Relaxed structures from a DFT study of Ru substituting for Al at the coincidence interface of RuAl(110) with Si-terminated 3C-SiC(111)

They can include metastable forms and reference structures, such as a clean host or a free molecule. Learned potentials proposed many of the starting structures, and made any amorphous part.

A slab (Al77C80Ru79Si80, net moment 14.6 μB), relaxed in r2SCAN with the first 66 atoms held:
316
Lattice="-8.9482 8.4365 0 -5.9655 -12.6547 0 0 0 33.66" pbc="T T F"
Si -3.815 -3.89 14.043
Si -0.074 -0.059 14.044
Si -10.504 2.497 14.022
Si -5.266 -9.76 14.102
Si -7.515 -7.658 14.121
Si -4.512 -6.818 14.068
Si -9.772 -5.571 14.098
Si -6.78 -4.674 14.054
Si -11.979 -3.455 14.092
Si -9.026 -2.583 14.074
Si -6.049 -1.75 14.074
Si -3.044 -0.958 14.117
Si -11.249 -0.465 14.066
Si -8.294 0.38 14.081
Si -5.274 1.254 14.079
Si -2.323 2.077 14.072
Si -7.533 3.328 14.097
Si -4.564 4.195 14.066
Si -9.776 5.386 14.07
Si -6.815 6.277 14.053
C -4.012 -8.504 14.644
C -8.513 -4.281 14.636
C -10.742 -2.168 14.622
C -6.299 4.602 14.642
C -7.003 -9.369 14.675
C -9.242 -7.257 14.709
C -3.278 -5.556 14.661
C -11.516 -5.171 14.701
C -5.529 -3.414 14.696
C -2.553 -2.675 14.686
C -7.768 -1.312 14.749
C -4.812 -0.457 14.726
C -10.011 0.809 14.672
C -7.011 1.589 14.706
C -4.04 2.533 14.726
C -9.258 3.713 14.658
C -8.579 6.693 14.696
C -6.235 -6.356 14.803
C -13.73 -3.068 14.751
C -1.851 0.372 14.762
Ru -6.372 -0.106 16.366
Ru -6.388 -4.475 16.504
Ru -9.369 -4.341 16.546
Ru -3.488 -0.151 16.487
Ru -0.463 -0.214 16.475
Ru -9.481 -8.559 16.567
Ru -6.478 -8.618 16.611
Ru -12.351 -4.352 16.628
Ru -3.326 -4.41 16.563
Ru -9.439 -0.077 16.608
Al -11.008 1.851 16.601
Al -7.975 -6.51 16.725
Al -10.937 -6.439 16.668
Al -4.968 -2.362 16.663
Al -13.923 -2.303 16.742
Al -2.024 -2.256 16.685
Al -10.909 -2.214 16.676
Al -7.884 -2.237 16.699
Ru -12.575 -0.149 16.739
Al -7.847 1.945 16.654
Al -4.851 2.02 16.721
Ru -6.439 4.141 16.685
Al -7.944 6.161 16.658
Al -7.885 -10.7 16.758
Al -4.991 -6.472 16.762
Ru -9.382 3.953 16.754
Si -5.338 -9.702 6.504
Si -7.564 -7.611 6.519
Si -4.591 -6.765 6.51
Si -9.779 -5.51 6.52
Si -6.808 -4.667 6.521
Si -3.833 -3.812 6.505
Si -9.023 -2.555 6.514
Si -6.063 -1.706 6.512
Si -3.094 -0.865 6.515
Si -11.295 -0.42 6.507
Si -0.131 -0.042 6.513
Si -8.303 0.4 6.506
Si -5.321 1.243 6.515
Si -2.344 2.082 6.516
Si -10.543 2.509 6.501
Si -7.565 3.346 6.508
Si -4.574 4.193 6.519
Si -9.809 5.456 6.513
Si -6.838 6.286 6.514
Si -12.04 -3.395 6.851
C -7.061 -9.308 7.13
C -4.078 -8.464 7.121
C -9.297 -7.198 7.138
C -6.317 -6.359 7.139
C -3.331 -5.513 7.109
C -11.534 -5.098 7.105
C -8.546 -4.247 7.134
C -5.565 -3.402 7.125
C -13.781 -2.98 7.093
C -2.586 -2.558 7.128
C -10.78 -2.133 7.095
C -7.798 -1.291 7.132
C -4.82 -0.448 7.136
C -1.841 0.392 7.14
C -10.038 0.814 7.122
C -7.056 1.657 7.126
C -4.071 2.502 7.135
C -9.296 3.766 7.12
C -6.311 4.609 7.123
C -8.556 6.716 7.133
Si -7.054 -9.307 9.033
Si -4.072 -8.467 9.028
Si -9.287 -7.205 9.039
Si -6.307 -6.364 9.038
Si -3.326 -5.52 9.012
Si -8.535 -4.254 9.041
Si -5.557 -3.409 9.026
Si -2.583 -2.567 9.027
Si -7.787 -1.297 9.032
Si -4.814 -0.454 9.035
Si -1.84 0.384 9.039
Si -10.035 0.813 9.023
Si -7.051 1.653 9.026
Si -4.067 2.498 9.037
Si -9.293 3.757 9.021
Si -6.312 4.599 9.026
Si -8.555 6.705 9.037
Si -11.528 -5.102 9.067
Si -13.776 -2.983 9.06
Si -10.773 -2.138 9.063
C -6.555 -11.005 9.649
C -11.028 -6.79 9.648
C -5.056 -5.104 9.639
C -13.27 -4.681 9.648
C -2.078 -4.262 9.636
C -12.514 -1.73 9.646
C -9.524 -0.882 9.638
C -11.771 1.224 9.634
C -8.784 2.065 9.641
C -5.801 2.912 9.646
C -8.043 5.013 9.647
C -8.781 -8.895 9.661
C -5.801 -8.06 9.658
C -8.041 -5.947 9.662
C -10.274 -3.838 9.66
C -7.288 -2.992 9.652
C -4.313 -2.146 9.654
C -1.337 -1.307 9.659
C -6.545 -0.036 9.657
C -3.565 0.803 9.664
Si -5.048 -5.112 11.533
Si -2.075 -4.269 11.533
Si -9.524 -0.885 11.546
Si -11.764 1.212 11.535
Si -8.776 2.057 11.541
Si -5.797 2.916 11.546
Si -8.044 5.001 11.55
Si -6.544 -11.003 11.556
Si -8.778 -8.89 11.566
Si -5.79 -8.066 11.565
Si -11.029 -6.794 11.555
Si -8.032 -5.955 11.564
Si -13.264 -4.684 11.553
Si -10.27 -3.842 11.575
Si -7.284 -2.996 11.551
Si -4.31 -2.156 11.552
Si -12.502 -1.734 11.561
Si -1.335 -1.32 11.559
Si -6.543 -0.034 11.559
Si -3.561 0.801 11.565
C -3.81 -3.849 12.146
C -11.251 -0.473 12.144
C -10.515 2.471 12.134
C -5.283 -9.77 12.176
C -7.514 -7.635 12.196
C -4.548 -6.798 12.164
C -9.774 -5.544 12.182
C -6.776 -4.695 12.159
C -12.014 -3.436 12.172
C -9.008 -2.576 12.166
C -6.039 -1.73 12.176
C -3.068 -0.897 12.201
C -0.092 -0.046 12.161
C -8.276 0.367 12.167
C -5.286 1.23 12.178
C -2.311 2.06 12.175
C -7.527 3.307 12.17
C -4.55 4.177 12.154
C -9.775 5.423 12.16
C -6.808 6.278 12.155
Ru -6.447 -10.723 18.742
Al -7.957 -8.583 18.71
Ru -12.399 -6.478 18.741
Ru -3.459 -6.505 18.741
Ru -9.441 -6.448 18.729
Al -13.895 -4.378 18.743
Al -7.914 -4.362 18.679
Al -4.936 -4.379 18.679
Ru -9.409 -2.262 18.696
Ru -6.423 -2.259 18.671
Ru -12.407 -2.237 18.724
Ru -3.475 -2.237 18.699
Al -10.872 -0.156 18.744
Al -4.962 -0.154 18.697
Al -1.944 -0.174 18.733
Al -7.914 -0.148 18.703
Ru -3.437 1.926 18.74
Ru -9.438 1.999 18.666
Ru -6.421 1.952 18.692
Al -4.9 4.068 18.75
Ru -9.423 6.15 18.678
Al -5.022 -8.595 18.826
Ru -6.462 -6.479 18.767
Al -10.939 -4.348 18.76
Al -10.988 4.08 18.794
Al -7.886 4.073 18.832
Ru -9.411 -8.599 20.847
Al -10.908 -6.479 20.849
Ru -9.415 -4.362 20.835
Ru -6.439 -4.364 20.814
Ru -3.486 -4.371 20.843
Al -13.889 -2.262 20.835
Al -10.907 -2.257 20.83
Al -7.925 -2.256 20.816
Al -4.954 -2.255 20.827
Al -1.97 -2.266 20.823
Ru -6.442 -0.152 20.814
Ru -3.461 -0.156 20.841
Ru -0.469 -0.16 20.841
Ru -9.411 -0.142 20.823
Al -10.906 1.961 20.831
Al -7.937 1.964 20.815
Al -4.955 1.95 20.827
Al -7.935 6.166 20.833
Al -7.929 -10.717 20.855
Ru -6.471 -8.604 20.874
Al -7.95 -6.474 20.855
Al -4.957 -6.49 20.857
Ru -12.41 -4.376 20.853
Ru -12.399 -0.147 20.855
Ru -9.432 4.068 20.85
Ru -6.417 4.06 20.859
Al -10.91 -4.367 22.946
Al -7.928 -4.373 22.939
Al -4.962 -4.373 22.949
Ru -9.42 -2.259 22.946
Ru -6.445 -2.261 22.944
Al -10.908 -0.153 22.941
Al -4.951 -0.155 22.942
Al -7.927 -0.148 22.936
Ru -9.42 1.957 22.949
Al -10.92 4.068 22.944
Al -7.928 4.064 22.944
Ru -6.444 -10.703 22.967
Al -7.941 -8.59 22.978
Al -4.953 -8.588 22.954
Ru -12.407 -6.479 22.953
Ru -9.428 -6.48 22.97
Ru -6.443 -6.484 22.967
Ru -3.453 -6.479 22.954
Al -13.902 -4.374 22.955
Ru -12.411 -2.261 22.955
Ru -3.465 -2.262 22.954
Al -1.969 -0.158 22.952
Ru -6.432 1.955 22.95
Ru -3.455 1.953 22.961
Al -4.938 4.067 22.958
Ru -9.423 6.175 22.957
Ru -12.414 -4.364 25.043
Ru -9.423 -4.367 25.042
Ru -6.446 -4.375 25.046
Ru -3.455 -4.368 25.041
Al -1.965 -2.272 25.048
Ru -9.422 -0.155 25.037
Ru -6.436 -0.16 25.039
Ru -12.41 -0.146 25.042
Ru -9.42 4.061 25.041
Ru -6.432 4.058 25.044
Ru -7.934 -10.701 25.13
Ru -9.43 -8.577 25.076
Ru -6.437 -8.576 25.074
Al -10.939 -6.458 25.065
Al -7.936 -6.472 25.059
Al -4.929 -6.457 25.058
Al -13.893 -2.258 25.069
Al -10.906 -2.258 25.053
Al -7.932 -2.263 25.053
Al -4.974 -2.287 25.052
Ru -3.462 -0.172 25.064
Ru -0.475 -0.168 25.067
Al -4.953 1.948 25.065
Al -10.911 1.957 25.054
Al -7.936 1.951 25.051
Al -7.909 6.152 25.06
Al -4.915 -8.583 27.147
Ru -9.421 -6.501 27.144
Ru -6.439 -6.496 27.142
Al -13.871 -4.374 27.147
Al -10.908 -4.38 27.129
Al -7.936 -4.387 27.127
Al -4.948 -4.373 27.129
Ru -12.387 -2.265 27.148
Ru -3.46 -2.246 27.135
Al -10.908 -0.159 27.123
Al -7.936 -0.152 27.122
Al -4.983 -0.161 27.142
Ru -6.46 1.955 27.146
Al -10.912 4.081 27.12
Al -7.939 4.073 27.128
Ru -9.43 6.196 27.136
Ru -6.391 -10.696 27.191
Al -7.932 -8.621 27.18
Ru -12.409 -6.481 27.168
Ru -3.445 -6.473 27.155
Ru -9.414 -2.267 27.154
Ru -6.45 -2.272 27.157
Al -1.969 -0.121 27.174
Ru -9.429 1.96 27.151
Ru -3.51 1.953 27.192
Al -4.979 4.068 27.152

A slab (Al77C80Ru79Si80, net moment 17.7 μB), relaxed in r2SCAN with the first 66 atoms held:
316
Lattice="-8.9482 8.4365 0 -5.9655 -12.6547 0 0 0 33.66" pbc="T T F"
Si -3.815 -3.89 14.043
Si -0.074 -0.059 14.044
Si -10.504 2.497 14.022
Si -5.266 -9.76 14.102
Si -7.515 -7.658 14.121
Si -4.512 -6.818 14.068
Si -9.772 -5.571 14.098
Si -6.78 -4.674 14.054
Si -11.979 -3.455 14.092
Si -9.026 -2.583 14.074
Si -6.049 -1.75 14.074
Si -3.044 -0.958 14.117
Si -11.249 -0.465 14.066
Si -8.294 0.38 14.081
Si -5.274 1.254 14.079
Si -2.323 2.077 14.072
Si -7.533 3.328 14.097
Si -4.564 4.195 14.066
Si -9.776 5.386 14.07
Si -6.815 6.277 14.053
C -4.012 -8.504 14.644
C -8.513 -4.281 14.636
C -10.742 -2.168 14.622
C -6.299 4.602 14.642
C -7.003 -9.369 14.675
C -9.242 -7.257 14.709
C -3.278 -5.556 14.661
C -11.516 -5.171 14.701
C -5.529 -3.414 14.696
C -2.553 -2.675 14.686
C -7.768 -1.312 14.749
C -4.812 -0.457 14.726
C -10.011 0.809 14.672
C -7.011 1.589 14.706
C -4.04 2.533 14.726
C -9.258 3.713 14.658
C -8.579 6.693 14.696
C -6.235 -6.356 14.803
C -13.73 -3.068 14.751
C -1.851 0.372 14.762
Ru -6.372 -0.106 16.366
Ru -6.388 -4.475 16.504
Ru -9.369 -4.341 16.546
Ru -3.488 -0.151 16.487
Ru -0.463 -0.214 16.475
Ru -9.481 -8.559 16.567
Ru -6.478 -8.618 16.611
Ru -12.351 -4.352 16.628
Ru -3.326 -4.41 16.563
Ru -9.439 -0.077 16.608
Al -11.008 1.851 16.601
Al -7.975 -6.51 16.725
Al -10.937 -6.439 16.668
Al -4.968 -2.362 16.663
Al -13.923 -2.303 16.742
Al -2.024 -2.256 16.685
Al -10.909 -2.214 16.676
Al -7.884 -2.237 16.699
Ru -12.575 -0.149 16.739
Al -7.847 1.945 16.654
Al -4.851 2.02 16.721
Ru -6.439 4.141 16.685
Al -7.944 6.161 16.658
Al -7.885 -10.7 16.758
Al -4.991 -6.472 16.762
Ru -9.382 3.953 16.754
Ru -8.808 -8.879 4.719
Si -8.334 -10.401 6.42
Si -10.365 -8.481 6.418
Si -7.695 -7.749 6.439
Si -4.606 -6.778 6.484
Si -6.824 -4.689 6.494
Si -3.83 -3.813 6.492
Si -9.032 -2.569 6.514
Si -6.082 -1.732 6.499
Si -3.065 -0.853 6.484
Si -11.305 -0.423 6.508
Si -0.127 -0.028 6.481
Si -8.321 0.382 6.501
Si -10.545 2.511 6.489
Si -7.55 3.375 6.48
Si -9.801 5.462 6.498
Si -6.822 6.287 6.483
Si -5.372 -9.69 6.566
Si -9.769 -5.551 6.577
Si -12.041 -3.397 6.851
Si -5.311 1.257 6.894
C -6.367 -6.412 7.038
C -1.854 0.46 7.04
C -6.245 4.599 7.034
C -4.078 -8.462 7.126
C -3.337 -5.517 7.093
C -11.532 -5.097 7.102
C -8.547 -4.251 7.136
C -5.569 -3.417 7.11
C -13.778 -2.978 7.091
C -2.584 -2.549 7.113
C -10.781 -2.133 7.098
C -7.802 -1.297 7.129
C -4.82 -0.463 7.096
C -10.041 0.815 7.119
C -7.064 1.658 7.09
C -9.288 3.767 7.106
C -8.549 6.723 7.113
C -4.084 2.489 7.233
C -7.037 -9.316 7.256
C -9.305 -7.18 7.267
Si -4.077 -8.465 9.031
Si -6.326 -6.386 8.984
Si -3.329 -5.521 8.996
Si -8.535 -4.261 9.042
Si -5.562 -3.421 9.011
Si -2.577 -2.564 9.011
Si -7.792 -1.303 9.032
Si -1.837 0.408 8.986
Si -10.041 0.811 9.02
Si -9.29 3.764 9.006
Si -6.288 4.604 8.979
Si -8.551 6.711 9.016
Si -7.046 -9.31 9.084
Si -9.29 -7.199 9.092
Si -11.528 -5.104 9.066
Si -13.778 -2.983 9.059
Si -10.775 -2.14 9.063
Si -4.806 -0.462 9.06
Si -7.057 1.663 9.057
Si -4.062 2.504 9.105
C -5.067 -5.119 9.609
C -13.27 -4.681 9.645
C -2.078 -4.261 9.622
C -7.286 -2.993 9.648
C -4.312 -2.156 9.641
C -12.515 -1.729 9.646
C -1.338 -1.293 9.626
C -9.524 -0.882 9.636
C -11.77 1.227 9.632
C -8.788 2.069 9.633
C -8.031 5.014 9.617
C -6.554 -11.016 9.665
C -8.779 -8.894 9.711
C -5.797 -8.05 9.675
C -11.038 -6.79 9.666
C -8.032 -5.943 9.678
C -10.274 -3.839 9.661
C -6.544 -0.037 9.652
C -3.556 0.794 9.673
C -5.809 2.923 9.661
Si -5.053 -5.118 11.517
Si -2.074 -4.267 11.522
Si -7.283 -2.997 11.549
Si -4.309 -2.159 11.55
Si -1.334 -1.315 11.541
Si -9.525 -0.886 11.546
Si -11.764 1.214 11.533
Si -8.778 2.06 11.543
Si -8.04 5.004 11.533
Si -6.544 -11.011 11.56
Si -8.778 -8.89 11.592
Si -5.788 -8.059 11.57
Si -11.037 -6.793 11.561
Si -8.025 -5.952 11.568
Si -13.265 -4.685 11.55
Si -10.27 -3.844 11.575
Si -12.504 -1.735 11.56
Si -6.542 -0.034 11.565
Si -3.553 0.794 11.573
Si -5.803 2.925 11.557
C -3.812 -3.854 12.134
C -11.251 -0.472 12.143
C -10.515 2.473 12.13
C -9.774 5.426 12.145
C -5.284 -9.769 12.177
C -7.511 -7.632 12.207
C -4.544 -6.795 12.166
C -9.773 -5.544 12.183
C -6.772 -4.693 12.162
C -12.014 -3.437 12.172
C -9.007 -2.576 12.164
C -6.038 -1.73 12.172
C -3.066 -0.904 12.199
C -0.092 -0.05 12.164
C -8.276 0.368 12.163
C -5.285 1.231 12.175
C -2.31 2.056 12.185
C -7.532 3.31 12.17
C -4.554 4.18 12.165
C -6.813 6.278 12.157
Ru -6.446 -10.722 18.742
Al -7.959 -8.583 18.709
Ru -12.398 -6.479 18.735
Ru -3.459 -6.505 18.74
Ru -9.441 -6.445 18.725
Al -13.894 -4.378 18.743
Al -7.914 -4.359 18.679
Al -4.935 -4.378 18.678
Ru -9.409 -2.261 18.697
Ru -6.423 -2.257 18.671
Ru -12.41 -2.236 18.726
Ru -3.475 -2.238 18.698
Al -10.874 -0.157 18.744
Al -4.963 -0.153 18.698
Al -1.945 -0.173 18.729
Al -7.913 -0.147 18.704
Ru -3.438 1.928 18.738
Ru -9.44 2 18.666
Ru -6.42 1.955 18.691
Ru -9.424 6.147 18.676
Al -5.024 -8.595 18.829
Ru -6.462 -6.477 18.764
Al -10.94 -4.346 18.762
Al -10.987 4.079 18.795
Al -7.885 4.072 18.836
Al -4.9 4.068 18.756
Al -7.925 -10.716 20.847
Al -10.913 -6.477 20.845
Al -7.944 -6.466 20.844
Ru -9.415 -4.359 20.834
Ru -6.436 -4.359 20.812
Ru -3.486 -4.369 20.844
Al -13.898 -2.26 20.848
Al -10.909 -2.256 20.831
Al -7.925 -2.253 20.82
Al -1.974 -2.265 20.821
Al -4.956 -2.25 20.827
Ru -3.459 -0.157 20.835
Ru -0.472 -0.166 20.835
Ru -9.416 -0.141 20.823
Ru -6.442 -0.146 20.814
Al -10.912 1.963 20.833
Al -7.943 1.964 20.805
Al -4.945 1.956 20.837
Al -7.937 6.165 20.821
Ru -9.407 -8.588 20.853
Ru -6.478 -8.593 20.878
Al -4.952 -6.486 20.857
Ru -12.412 -4.374 20.852
Ru -12.402 -0.146 20.857
Ru -9.432 4.067 20.858
Ru -6.419 4.061 20.87
Ru -12.428 -6.491 22.94
Ru -9.408 -6.487 22.947
Al -10.91 -4.371 22.937
Al -7.923 -4.364 22.939
Ru -9.424 -2.26 22.95
Al -1.966 -0.155 22.946
Al -10.908 -0.15 22.944
Al -7.935 -0.149 22.935
Al -4.953 -0.146 22.93
Ru -9.427 1.963 22.946
Ru -6.461 1.97 22.932
Ru -3.443 1.97 22.942
Ru -9.428 6.172 22.944
Ru -6.44 -10.698 22.958
Al -7.957 -8.587 23.015
Al -4.955 -8.588 22.958
Ru -6.443 -6.48 22.957
Ru -3.457 -6.477 22.965
Al -13.907 -4.371 22.955
Al -4.964 -4.369 22.951
Ru -12.403 -2.262 22.958
Ru -6.441 -2.253 22.95
Ru -3.465 -2.26 22.952
Al -10.922 4.069 22.952
Al -7.919 4.067 22.984
Al -4.941 4.069 22.984
Al -10.921 -6.428 24.921
Al -4.953 1.911 24.916
Al -7.906 -6.467 25.048
Ru -12.408 -4.368 25.045
Ru -9.421 -4.37 25.043
Ru -3.458 -4.37 25.038
Al -7.933 -2.258 25.045
Ru -9.425 -0.158 25.045
Ru -12.409 -0.146 25.04
Ru -6.445 -0.148 25.039
Ru -3.461 -0.149 25.043
Al -7.96 1.949 25.036
Al -7.961 6.186 25.045
Al -7.909 -10.703 25.051
Ru -6.453 -8.587 25.064
Al -4.958 -6.475 25.074
Ru -6.443 -4.359 25.052
Al -13.9 -2.257 25.063
Al -10.918 -2.256 25.068
Al -4.948 -2.263 25.066
Al -1.969 -2.261 25.054
Ru -0.48 -0.151 25.058
Al -10.909 1.959 25.071
Ru -9.413 4.069 25.053
Ru -6.397 4.067 25.242
Ru -9.476 -8.584 25.251
Ru -12.276 -6.588 27.039
Ru -9.559 -6.603 27.037
Ru -6.316 2.081 27.031
Ru -3.595 2.072 27.041
Al -4.945 -8.576 27.128
Al -13.848 -4.427 27.13
Al -7.984 -4.422 27.125
Al -4.94 -4.36 27.135
Al -10.905 -4.314 27.103
Al -10.923 -0.158 27.133
Al -4.964 -0.202 27.102
Al -7.885 -0.098 27.117
Al -2.021 -0.087 27.13
Al -10.92 4.061 27.12
Ru -6.417 -10.723 27.164
Al -7.817 -8.604 27.23
Ru -6.447 -6.464 27.171
Ru -3.457 -6.477 27.161
Ru -12.427 -2.261 27.163
Ru -6.476 -2.282 27.152
Ru -3.44 -2.255 27.16
Ru -9.39 -2.237 27.152
Ru -9.417 1.95 27.161
Al -8.052 4.092 27.22
Ru -9.453 6.211 27.157
